Relaxed crystal structures

FeVTe2 (P21/c), no spin, relaxed in r2SCAN+rVV10:
{"group": "P2_1/c", "cell": {"a": 8.096, "b": 5.987, "c": 7.587, "beta": 114.16}, "sites": [["Fe", "4e", 0.0963, 0.1533, 0.0572], ["V", "4e", 0.0188, 0.5388, 0.8183], ["Te", "4e", 0.2277, 0.7533, 0.1507], ["Te", "4e", 0.3044, 0.25, 0.404]]}

FeNbTe2 (P21/c), no spin, relaxed in r2SCAN+rVV10:
{"group": "P2_1/c", "cell": {"a": 7.357, "b": 6.278, "c": 7.805, "beta": 92.05}, "sites": [["Fe", "4e", 0.1077, 0.1489, 0.4915], ["Nb", "4e", 0.0151, 0.5216, 0.6997], ["Te", "4e", 0.2262, 0.7388, 0.9725], ["Te", "4e", 0.3161, 0.2427, 0.7464]]}

FeTaTe2 (P21/c), relaxed in r2SCAN+rVV10:
{"group": "P2_1/c", "cell": {"a": 7.431, "b": 6.313, "c": 8.026, "beta": 93.08}, "sites": [["Fe", "4e", 0.1024, 0.1422, 0.4922], ["Ta", "4e", 0.021, 0.5277, 0.6883], ["Te", "4e", 0.2322, 0.7501, 0.967], ["Te", "4e", 0.3078, 0.2398, 0.7526]]}

NiCrTe2 (P21/c), relaxed in r2SCAN+rVV10:
{"group": "P2_1/c", "cell": {"a": 8.124, "b": 6.195, "c": 7.882, "beta": 116.54}, "sites": [["Ni", "4e", 0.1138, 0.1508, 0.0584], ["Cr", "4e", 0.0306, 0.5288, 0.8159], ["Te", "4e", 0.2177, 0.7586, 0.1468], ["Te", "4e", 0.3062, 0.236, 0.8945]]}
